Relaxed structures from a DFT study of randomly placed interstitial N atoms in Ta (Im-3m); 6.0 per 100 lattice sites

They can include metastable forms, forms that only their symmetry keeps from distorting, and reference structures, such as a clean host or a free molecule. Many lattices were held, and may come from another functional. Learned potentials proposed many of the starting structures, and made any amorphous part.

A periodic cell (12 N and 200 Ta atoms), relaxed in PBEsol with the lattice free:
212
Lattice="-3.3071 -6.5654 -13.1828 3.3123 -13.1126 6.581 -14.9399 -1.6376 4.9561" pbc="T T T"
Ta -3.331 -6.598 -13.088
Ta -5.038 -8.268 -11.515
Ta -6.597 -9.876 -9.874
Ta -6.711 -6.558 -9.87
Ta -3.669 -6.605 -9.86
Ta -3.264 -9.935 -9.836
Ta -8.293 -11.5 -8.326
Ta -11.584 -8.587 -8.286
Ta -8.274 -8.225 -8.276
N -11.589 -6.572 -8.284
Ta -1.603 -14.86 -8.172
Ta -14.889 -8.25 -8.204
Ta -5.049 -8.238 -8.191
Ta -5.016 -4.884 -8.191
Ta -4.932 -11.602 -8.126
Ta -1.64 -11.34 -7.785
Ta -10.006 -13.177 -6.666
Ta -6.994 -13.212 -6.65
Ta -9.87 -9.916 -6.654
Ta -13.146 -6.549 -6.714
Ta -10.012 -6.541 -6.707
Ta -6.663 -16.449 -6.631
N -4.973 -13.251 -6.619
Ta -13.353 -13.196 -6.614
Ta -13.257 -9.977 -6.613
Ta -6.702 -6.456 -6.627
Ta -3.304 -6.514 -6.616
Ta -3.308 -16.434 -6.545
Ta -2.961 -13.241 -6.472
Ta -6.577 -9.858 -6.538
Ta -16.595 -9.825 -6.496
Ta -3.427 -9.763 -6.421
Ta -8.32 -18.043 -4.992
Ta -8.414 -14.815 -4.971
Ta -5 -14.793 -4.975
Ta -4.995 -11.846 -4.997
Ta -11.656 -11.546 -5.016
Ta -8.306 -11.508 -5.009
Ta -14.561 -8.25 -4.952
Ta -11.603 -8.193 -5.044
Ta -8.249 -8.123 -5.02
Ta -1.619 -4.893 -4.972
Ta -5.011 -18.038 -4.949
Ta -1.736 -18.032 -4.92
Ta -11.668 -14.775 -4.941
Ta -14.977 -11.537 -4.884
N -5.022 -9.838 -4.892
N -16.582 -8.258 -4.918
Ta -1.672 -8.149 -4.915
Ta -5.019 -7.812 -4.935
Ta -8.316 -4.887 -4.946
Ta -4.946 -4.856 -4.931
Ta -1.572 -14.843 -4.819
N -16.595 -13.098 -4.845
Ta -1.644 -11.459 -4.78
Ta -15.03 -14.638 -4.584
Ta -9.949 -9.835 -3.703
Ta -6.678 -16.382 -3.4
Ta -10.044 -16.35 -3.357
Ta -10.025 -13.098 -3.356
Ta -6.61 -9.812 -3.382
Ta -16.549 -6.665 -3.365
Ta -9.934 -6.533 -3.364
Ta -6.633 -3.169 -3.4
Ta -9.873 -19.696 -3.252
Ta -6.713 -19.685 -3.265
Ta 0.046 -16.474 -3.307
Ta -6.771 -13.102 -3.332
Ta 0.069 -13.108 -3.303
Ta -13.212 -9.869 -3.282
Ta -16.594 -9.776 -3.307
Ta -3.447 -9.83 -3.317
Ta -0.017 -9.813 -3.283
Ta -13.201 -6.536 -3.31
Ta -3.287 -6.483 -3.265
Ta -6.685 -6.447 -3.254
Ta -13.255 -16.423 -3.229
Ta -3.343 -16.341 -3.16
Ta -13.242 -13.078 -3.202
Ta -3.242 -3.286 -3.245
Ta -3.307 -13.209 -3.141
Ta -5.037 -18 -1.659
Ta -8.325 -17.668 -1.696
Ta -8.384 -14.671 -1.688
Ta -5.1 -11.51 -1.705
Ta -11.546 -11.388 -1.673
Ta -8.41 -11.374 -1.677
N -9.966 -9.799 -1.701
Ta -14.893 -8.182 -1.653
Ta -11.547 -8.245 -1.683
Ta -8.401 -8.233 -1.676
Ta -5.033 -8.122 -1.683
Ta -14.867 -4.934 -1.661
Ta -11.614 -4.922 -1.672
Ta -8.296 -4.905 -1.668
Ta -14.897 -18.08 -1.571
Ta -11.598 -18.056 -1.649
N -3.33 -14.753 -1.583
Ta -11.644 -14.722 -1.645
Ta -5.359 -14.728 -1.65
Ta -1.298 -14.749 -1.612
Ta -1.629 -11.423 -1.577
Ta -1.671 -8.273 -1.58
Ta -4.978 -4.875 -1.648
Ta -1.651 -4.934 -1.639
Ta -14.873 -14.79 -1.518
Ta -14.876 -11.394 -1.527
Ta -1.684 -1.663 -1.547
Ta -3.643 -9.908 -0.06
Ta -0.011 -6.599 -0.052
Ta -10.02 -6.495 -0.068
Ta -13.235 -16.453 0.009
Ta -6.715 -16.379 0.026
Ta 0.133 -16.444 -0.004
Ta -10.015 -16.341 -0.008
Ta -3.336 -16.276 0.011
Ta -3.333 -13.176 0.008
Ta -13.264 -13.093 0.021
Ta -9.996 -13.078 -0.013
Ta 0.156 -13.057 -0.007
Ta -6.763 -13.003 -0.011
Ta -13.304 -9.816 -0.011
N -1.627 -9.845 -0.006
Ta 0.392 -9.842 -0.004
Ta -6.654 -6.601 0.04
Ta -13.299 -6.506 -0.033
Ta -3.266 -6.518 -0.033
Ta -9.978 -3.257 -0.024
Ta -6.624 -3.284 -0.035
Ta -3.316 -3.289 0.026
Ta -0.03 -3.292 0.006
Ta -13.238 -19.796 0.094
Ta -6.671 -9.726 0.067
Ta -10.031 -9.863 0.301
Ta -11.572 -18.083 1.608
Ta -8.298 -18.011 1.614
Ta -11.591 -14.764 1.609
Ta -8.335 -14.718 1.648
Ta -5.34 -14.705 1.645
N -3.302 -14.721 1.602
Ta -1.26 -14.721 1.639
Ta -1.586 -11.414 1.57
Ta -1.6 -8.299 1.587
Ta -14.988 -8.178 1.607
N -6.636 -8.188 1.632
Ta -11.717 -8.127 1.602
Ta -11.655 -4.874 1.602
Ta -8.311 -4.909 1.582
Ta -4.935 -4.931 1.635
Ta -8.272 -1.665 1.604
Ta -5 -1.652 1.64
Ta 1.801 -14.682 1.673
Ta -11.66 -11.515 1.655
Ta -8.301 -11.476 1.691
Ta -5.029 -11.494 1.687
Ta -4.626 -8.17 1.671
Ta -8.646 -8.106 1.678
Ta -1.603 -4.955 1.677
Ta -14.937 -4.902 1.678
Ta -13.23 -16.475 3.243
Ta -9.905 -16.441 3.237
Ta -3.294 -13.17 3.179
Ta -13.227 -13.119 3.217
Ta -13.31 -9.836 3.19
Ta -6.647 -9.757 3.233
Ta -6.645 -6.62 3.196
Ta -13.359 -6.505 3.236
Ta -6.59 -3.361 3.228
Ta -9.988 -3.315 3.226
Ta -6.676 -16.415 3.318
Ta -9.906 -13.091 3.279
Ta -9.966 -9.903 3.301
Ta -3.261 -9.925 3.309
Ta 0.046 -9.835 3.302
Ta -3.217 -6.547 3.329
Ta -10.01 -6.447 3.265
Ta 0.059 -13.07 3.352
Ta -6.696 -13.048 3.353
Ta 0.112 -6.508 3.359
Ta -13.248 -3.305 3.398
Ta -11.559 -14.767 4.611
Ta -11.613 -8.224 4.552
Ta -4.988 -14.728 4.932
Ta -1.659 -14.749 4.931
Ta -11.577 -11.484 4.943
Ta -4.983 -11.5 4.942
Ta -1.658 -11.482 4.914
Ta -5.02 -8.281 4.868
Ta -8.339 -8.199 4.913
Ta -8.297 -4.976 4.897
Ta -11.622 -4.895 4.898
Ta -8.298 -14.737 4.952
Ta -8.3 -11.474 4.992
Ta 1.622 -11.448 5.039
Ta -1.621 -8.188 5.001
Ta -13.185 -6.649 6.323
Ta -10.004 -16.311 6.594
N -11.562 -14.753 6.635
Ta -9.999 -13.171 6.642
Ta -6.669 -13.119 6.612
Ta -3.325 -13.116 6.565
Ta -0.063 -13.12 6.621
Ta -6.703 -9.867 6.564
Ta -13.167 -9.765 6.632
Ta -10.041 -9.774 6.621
N -11.604 -8.202 6.583
Ta -13.116 -13.184 6.666
Ta -8.314 -14.737 8.274
Ta -11.587 -11.47 8.336
Ta -8.313 -11.486 8.251
Ta -11.586 -14.744 8.656
Ta -9.897 -13.089 10

A periodic cell (12 N and 200 Ta atoms), relaxed in PBEsol with the lattice free:
212
Lattice="-0.0062 -6.5996 -13.275 -13.0956 -6.6149 3.32 -6.5326 13.1996 -6.6406" pbc="T T T"
Ta -8.19 4.9 -17.861
Ta -13.117 0.009 -16.598
Ta -13.111 3.291 -16.57
Ta -16.403 -0.053 -16.548
Ta -6.532 -0.095 -16.52
Ta -9.866 3.238 -16.518
Ta -6.526 3.229 -16.525
Ta -6.516 6.623 -16.529
Ta -11.52 -1.553 -14.972
Ta -8.535 -1.627 -14.956
Ta -4.926 1.603 -14.966
Ta -4.969 4.999 -14.955
Ta -18.027 -1.678 -14.893
N -6.516 -1.655 -14.946
Ta -14.764 -1.613 -14.924
Ta -4.49 -1.65 -14.935
Ta -18.019 1.63 -14.905
Ta -8.207 1.641 -14.915
Ta -14.767 1.655 -14.929
Ta -11.495 1.668 -14.919
Ta -11.488 4.917 -14.923
Ta -8.186 4.922 -14.87
Ta -12.971 -6.284 -13.374
Ta -6.503 -3.219 -13.37
Ta -6.525 -0.07 -13.379
Ta -16.412 -3.292 -13.284
Ta -13.115 -3.199 -13.268
Ta -16.384 0.018 -13.282
Ta -3.192 0.05 -13.268
Ta -13.143 0.055 -13.284
Ta -9.867 0.085 -13.268
Ta -16.387 3.306 -13.273
Ta -13.127 3.307 -13.272
Ta -9.844 6.529 -13.25
Ta -6.556 6.613 -13.259
Ta -6.548 -6.608 -13.23
Ta -3.18 -3.354 -13.218
Ta -9.799 -3.244 -13.228
Ta -9.821 3.315 -13.23
Ta -6.582 3.279 -13.225
Ta -14.604 -8.242 -11.666
Ta -4.839 -1.675 -11.674
Ta -8.151 -1.615 -11.709
Ta -11.421 -1.538 -11.671
Ta -14.75 4.96 -11.659
Ta -11.506 -8.288 -11.643
Ta -8.213 -8.281 -11.588
Ta -4.915 -8.282 -11.566
Ta -8.146 -4.968 -11.649
Ta -4.891 -4.975 -11.635
Ta -1.627 -4.997 -11.581
Ta -11.369 -4.92 -11.648
Ta -14.719 -4.823 -11.561
Ta -14.752 -1.67 -11.618
Ta -4.917 1.635 -11.608
Ta -18.008 1.674 -11.613
Ta -14.741 1.663 -11.626
Ta -11.47 1.711 -11.606
Ta -8.176 1.681 -11.619
Ta -11.483 4.929 -11.587
Ta -8.184 4.956 -11.576
Ta -4.947 5.05 -11.587
Ta -8.174 8.181 -11.595
Ta -6.495 -3.353 -10.096
N -14.731 -3.295 -10.054
Ta -9.799 -3.336 -10.055
Ta -3.219 -0.07 -10.086
Ta -6.527 -0.016 -10.118
Ta -13.046 -6.565 -9.986
Ta -9.81 -6.625 -10.001
Ta -6.568 -6.635 -10.001
Ta -3.25 -3.363 -9.984
Ta -16.75 -3.285 -9.987
Ta -12.711 -3.251 -10.007
Ta -16.399 0.05 -9.989
Ta -13.053 0.064 -9.992
Ta -9.832 0.095 -10.03
Ta -16.371 3.333 -9.981
Ta -6.568 6.675 -9.973
Ta -6.524 9.85 -10.043
Ta -13.086 -9.98 -9.931
Ta -9.85 -9.929 -9.918
Ta -3.323 -6.605 -9.893
Ta -13.108 3.322 -9.943
Ta -9.796 3.331 -9.922
Ta -6.443 3.355 -9.885
Ta -13.18 6.628 -9.944
Ta -9.852 6.563 -9.935
Ta -8.204 -1.686 -8.735
Ta -14.727 -1.688 -8.647
Ta -8.192 -4.975 -8.383
Ta -4.971 -5.021 -8.362
Ta -14.698 -4.844 -8.423
Ta -4.881 1.353 -8.431
Ta -8.173 1.686 -8.374
Ta -14.679 -8.26 -8.328
Ta -11.47 -8.266 -8.332
Ta -8.231 -8.264 -8.313
Ta -11.412 -4.968 -8.316
Ta -1.61 -5.015 -8.311
Ta -4.813 -1.714 -8.327
Ta -1.695 -1.677 -8.253
Ta -11.407 -1.558 -8.304
Ta -17.998 1.675 -8.33
Ta -14.702 1.662 -8.327
Ta -11.437 1.68 -8.284
N -4.863 3.362 -8.296
Ta -17.998 4.902 -8.344
Ta -14.723 4.923 -8.282
Ta -11.436 4.922 -8.282
Ta -8.162 4.984 -8.266
Ta -11.459 8.201 -8.268
Ta -8.197 8.235 -8.312
Ta -4.886 5.374 -8.246
Ta -6.67 -0.134 -6.936
Ta -13.06 -6.625 -6.717
Ta -9.885 -6.623 -6.7
Ta -6.572 -6.647 -6.708
Ta -3.323 -3.71 -6.65
Ta -6.609 -3.262 -6.731
Ta -9.791 -3.188 -6.689
Ta -13.107 -3.146 -6.675
N -8.202 -1.667 -6.709
N -3.351 -1.7 -6.667
Ta -16.244 0.023 -6.651
Ta -3.198 0.29 -6.652
Ta -16.342 3.262 -6.66
Ta -9.77 3.272 -6.651
Ta -6.437 3.289 -6.708
Ta -3.295 3.251 -6.706
Ta -13.106 -9.903 -6.635
Ta -16.373 -3.113 -6.574
N -14.708 -1.564 -6.645
Ta -13.092 -0.023 -6.601
Ta -9.764 -0.036 -6.639
Ta -13.067 3.266 -6.646
Ta -16.383 6.477 -6.572
Ta -13.037 6.523 -6.589
Ta -9.804 6.593 -6.633
Ta -6.569 6.672 -6.552
Ta -9.752 9.925 -6.623
Ta -6.624 9.937 -6.617
N -8.185 11.496 -6.612
Ta -6.612 13.048 -6.591
Ta -14.71 -4.922 -5.378
Ta -8.217 -4.952 -5.317
Ta -1.764 -1.729 -5.081
Ta -4.944 -1.626 -5.056
Ta -11.499 -8.251 -5.002
Ta -11.464 -4.954 -5.039
Ta -4.997 -5.036 -4.969
Ta -8.102 1.57 -4.963
Ta -5.012 1.565 -4.955
Ta -17.993 1.69 -4.961
Ta -14.697 1.665 -4.954
Ta -11.41 1.666 -4.984
Ta -18.003 4.851 -4.98
Ta -14.724 4.915 -4.977
Ta -11.441 4.943 -5.025
Ta -8.16 4.933 -4.999
Ta -4.845 4.963 -4.961
Ta -11.453 8.231 -4.971
Ta -4.904 8.257 -4.95
Ta -11.423 -1.65 -4.911
N -6.534 -0.023 -4.915
Ta -14.717 8.2 -4.906
Ta -8.174 8.241 -4.939
Ta -8.075 -1.582 -4.691
Ta -1.69 1.579 -4.665
Ta -14.691 -1.603 -4.626
Ta -9.781 3.327 -3.451
Ta -13.153 -6.577 -3.366
N -14.693 -4.917 -3.36
Ta -3.379 -3.396 -3.373
Ta -13.133 3.372 -3.391
Ta -9.854 6.648 -3.377
Ta -13.101 -9.914 -3.349
Ta -9.788 -6.568 -3.338
N -8.201 -4.997 -3.296
Ta -13.142 -3.441 -3.311
Ta -9.776 -3.426 -3.296
Ta -3.371 -0.07 -3.3
Ta -16.376 3.293 -3.302
Ta -3.247 3.269 -3.305
Ta -6.617 -3.437 -3.25
Ta -9.891 0.001 -3.19
Ta -16.313 0.093 -3.211
Ta -12.985 0.055 -3.211
Ta -6.518 3.378 -3.243
Ta -6.532 -0.003 -2.888
Ta -1.676 -1.747 -2.005
Ta -14.745 1.742 -1.654
Ta -11.406 2.086 -1.714
Ta -11.436 -5.062 -1.642
Ta -4.895 -1.742 -1.604
N -11.423 0.055 -1.629
Ta -1.672 1.516 -1.591
Ta -8.21 1.712 -1.615
Ta -4.853 1.675 -1.59
Ta -11.538 -1.97 -1.517
Ta -14.637 -1.705 -1.544
Ta -8.23 -1.741 -1.548
Ta -8.192 -5.013 -1.274
Ta -13.059 -6.736 -0.01
N -13.074 -1.701 0.032
Ta -3.203 -0.133 0.044
Ta -16.279 0.039 -0.027
Ta -9.859 0.017 -0.038
Ta -13.068 -3.726 0.146
Ta -9.834 -3.386 0.133
Ta -6.499 -3.321 0.095
Ta -11.419 -5.108 1.768

A periodic cell (12 N and 200 Ta atoms), relaxed in PBEsol with the lattice free:
212
Lattice="0.0088 -6.634 13.2436 -0.0064 -13.2285 -6.602 16.4068 0.002 0.0121" pbc="T T T"
Ta 13.088 -13.26 -6.498
Ta 0.008 -13.208 -6.526
Ta 3.38 -13.207 -6.476
Ta 1.666 -11.601 -4.898
Ta 4.932 -11.577 -4.896
Ta 8.169 -11.595 -4.866
Ta 11.459 -11.625 -4.857
Ta 14.77 -11.617 -4.877
Ta 3.269 -9.958 -3.279
Ta -0.002 -9.943 -3.31
Ta 9.888 -9.866 -3.3
Ta 13.133 -9.927 -3.271
Ta 6.524 -9.838 -3.279
Ta 6.556 -6.654 -3.312
Ta 3.316 -13.291 -3.173
Ta 13.072 -13.22 -3.243
Ta 16.341 -13.187 -3.238
Ta 6.659 -13.151 -3.14
Ta 9.815 -13.195 -3.102
Ta 1.669 -4.992 -1.768
Ta 14.732 -4.974 -1.815
Ta 1.602 -8.295 -1.713
Ta 4.874 -8.259 -1.652
Ta 14.759 -8.263 -1.706
Ta 11.529 -8.226 -1.683
Ta 8.248 -5.013 -1.692
Ta 11.513 -4.927 -1.75
Ta 8.236 -15.212 -1.556
N 3.287 -14.864 -1.579
Ta 5.282 -14.897 -1.586
Ta 11.513 -14.889 -1.553
Ta 1.607 -11.587 -1.614
Ta 11.497 -11.552 -1.575
Ta 14.726 -11.572 -1.589
Ta 4.951 -11.537 -1.591
Ta 8.227 -11.17 -1.574
Ta 8.246 -8.206 -1.647
Ta 4.87 -5.017 -1.648
Ta 1.282 -14.796 -1.504
Ta 14.675 -14.837 -1.512
N 8.256 -13.186 -1.535
Ta 16.384 -3.32 -0.365
Ta 3.166 -6.617 -0.095
Ta 9.982 -6.56 -0.099
Ta 13.161 -6.58 -0.085
Ta 16.371 -6.607 -0.119
Ta 13.119 -3.275 -0.057
Ta 9.814 -3.213 -0.057
Ta 3.271 -16.441 -0.002
Ta 3.314 -13.283 -0.008
Ta 6.696 -13.143 0.037
Ta 3.212 -9.986 -0.024
Ta 16.37 -9.951 0.006
Ta 13.14 -9.923 0.025
Ta 3.304 -3.303 0.002
N 8.18 -1.72 0.007
Ta 9.901 -16.58 0.119
Ta 13.134 -16.531 0.103
Ta 9.807 -13.22 0.055
Ta 13.069 -13.239 0.131
Ta 16.312 -13.181 0.144
Ta 9.968 -9.881 0.057
Ta 6.528 -9.747 0.127
Ta 6.553 -6.587 0.083
Ta 6.628 -3.375 0.094
Ta 6.604 -0.131 0.056
Ta 9.727 -0.117 0.09
Ta 16.354 -16.568 0.169
Ta 14.814 -4.828 1.547
Ta 1.59 -8.327 1.579
Ta 4.535 -8.256 1.647
Ta 14.733 -8.286 1.567
Ta 8.575 -8.211 1.641
Ta 11.567 -8.187 1.626
N 6.548 -5.019 1.636
Ta 8.571 -4.943 1.619
Ta 11.588 -4.887 1.589
Ta 1.548 -4.826 1.582
N 16.391 -3.248 1.636
Ta 11.482 -14.983 1.745
Ta 1.62 -14.872 1.738
Ta 4.947 -14.857 1.698
Ta 8.219 -14.899 1.711
Ta 1.611 -11.613 1.686
Ta 4.919 -11.551 1.691
Ta 11.513 -11.594 1.747
Ta 14.716 -11.594 1.727
Ta 8.254 -11.519 1.721
N 6.552 -8.19 1.678
Ta 4.531 -4.96 1.664
Ta 1.556 -1.695 1.699
Ta 4.931 -1.675 1.728
Ta 14.808 -1.698 1.682
Ta 11.5 -1.637 1.705
Ta 14.748 -14.928 1.77
Ta 8.207 -1.7 2.026
Ta 16.395 -6.587 2.936
Ta 6.59 -9.79 3.247
Ta 6.542 -6.626 3.227
Ta 13.225 -6.492 3.201
Ta 6.543 -3.516 3.245
Ta 9.764 -16.673 3.333
Ta 3.287 -16.533 3.343
Ta 3.277 -13.223 3.316
Ta 6.596 -13.221 3.302
Ta 3.216 -9.972 3.331
Ta 16.348 -9.947 3.285
Ta 3.167 -6.592 3.332
Ta 9.899 -6.494 3.278
Ta 13.158 -3.249 3.317
Ta 13.188 -16.673 3.386
Ta 0.033 -16.574 3.394
Ta 6.533 -16.532 3.353
Ta 13.069 -13.367 3.422
Ta 9.894 -13.34 3.39
Ta 16.373 -13.245 3.373
Ta 9.947 -9.867 3.386
Ta 13.097 -9.857 3.355
Ta 9.982 -3.303 3.354
Ta 3.225 -3.188 3.459
Ta 16.352 -3.317 3.645
Ta 1.605 -11.592 4.944
Ta 4.953 -11.598 4.915
Ta 8.248 -11.585 4.948
Ta 4.882 -8.271 4.941
Ta 1.552 -8.207 4.925
Ta 14.865 -8.176 4.896
Ta 11.478 -7.75 4.898
N 0.009 -6.605 4.937
Ta 11.54 -4.841 4.944
Ta 1.704 -18.219 5.046
Ta 4.88 -18.191 5.047
Ta 11.465 -15.499 5.043
Ta 8.168 -14.962 5
Ta 14.798 -14.989 5.036
Ta 1.651 -14.912 4.979
Ta 4.923 -14.872 4.98
N 11.478 -13.566 5.002
Ta 11.486 -11.618 4.983
Ta 14.706 -11.582 4.982
N 11.522 -9.676 4.962
Ta 8.222 -8.203 4.969
Ta 1.578 -5.031 5.034
Ta 4.873 -4.963 4.975
Ta 8.233 -4.976 4.988
Ta 14.855 -4.993 4.974
Ta 8.165 -18.252 5.052
Ta 11.404 -18.328 5.11
Ta 14.854 -18.237 5.105
Ta 13.224 -6.507 6.37
Ta 3.328 -9.999 6.492
Ta 6.587 -9.954 6.533
Ta 9.892 -9.843 6.542
Ta 13.067 -9.827 6.546
Ta 9.885 -13.361 6.576
Ta 13.075 -13.35 6.595
Ta 3.277 -13.266 6.598
Ta 6.597 -13.254 6.586
Ta 16.377 -13.248 6.62
Ta 16.331 -9.955 6.584
Ta 3.311 -6.555 6.583
Ta 6.536 -6.614 6.565
Ta 9.753 -16.717 6.749
Ta 0.045 -16.575 6.675
Ta 3.299 -16.558 6.675
Ta 6.537 -16.578 6.658
Ta 9.814 -6.534 6.657
Ta 6.57 -3.395 6.694
Ta 13.192 -16.704 6.759
Ta 16.388 -6.585 6.961
Ta 1.726 -8.33 7.895
Ta 4.895 -11.672 8.172
Ta 8.259 -11.651 8.164
Ta 1.64 -11.604 8.193
Ta 11.492 -11.574 8.204
Ta 14.743 -11.561 8.226
Ta 4.873 -4.911 8.243
Ta 11.496 -14.976 8.301
Ta 1.645 -14.904 8.284
Ta 4.92 -14.918 8.283
Ta 8.194 -14.918 8.272
Ta 14.783 -14.916 8.287
Ta 4.988 -8.299 8.252
Ta 8.125 -8.289 8.256
Ta 11.534 -8.175 8.276
Ta 14.667 -8.231 8.325
Ta 8.221 -4.957 8.267
Ta 11.557 -5.046 8.332
N 13.121 -6.631 8.365
Ta 14.703 -5.035 8.429
Ta 1.684 -4.925 8.358
Ta 6.523 -10.345 9.843
Ta 9.848 -9.984 9.831
N 6.481 -8.319 9.808
Ta 3.274 -13.258 9.893
Ta 9.873 -13.245 9.861
Ta 13.134 -13.242 9.852
Ta 16.406 -13.237 9.864
Ta 0.115 -9.86 9.862
Ta 3.247 -9.907 9.876
Ta 13.13 -9.932 9.883
N 1.709 -8.298 9.901
Ta 3.256 -6.682 9.915
Ta 9.823 -6.642 9.934
Ta 6.502 -6.29 9.903
Ta 0.137 -6.733 9.99
Ta 13.135 -6.659 10.357
Ta 8.072 -8.342 11.239
Ta 4.997 -8.314 11.511
Ta 11.416 -8.337 11.608
Ta 14.783 -8.284 11.622
Ta 1.767 -8.239 11.914
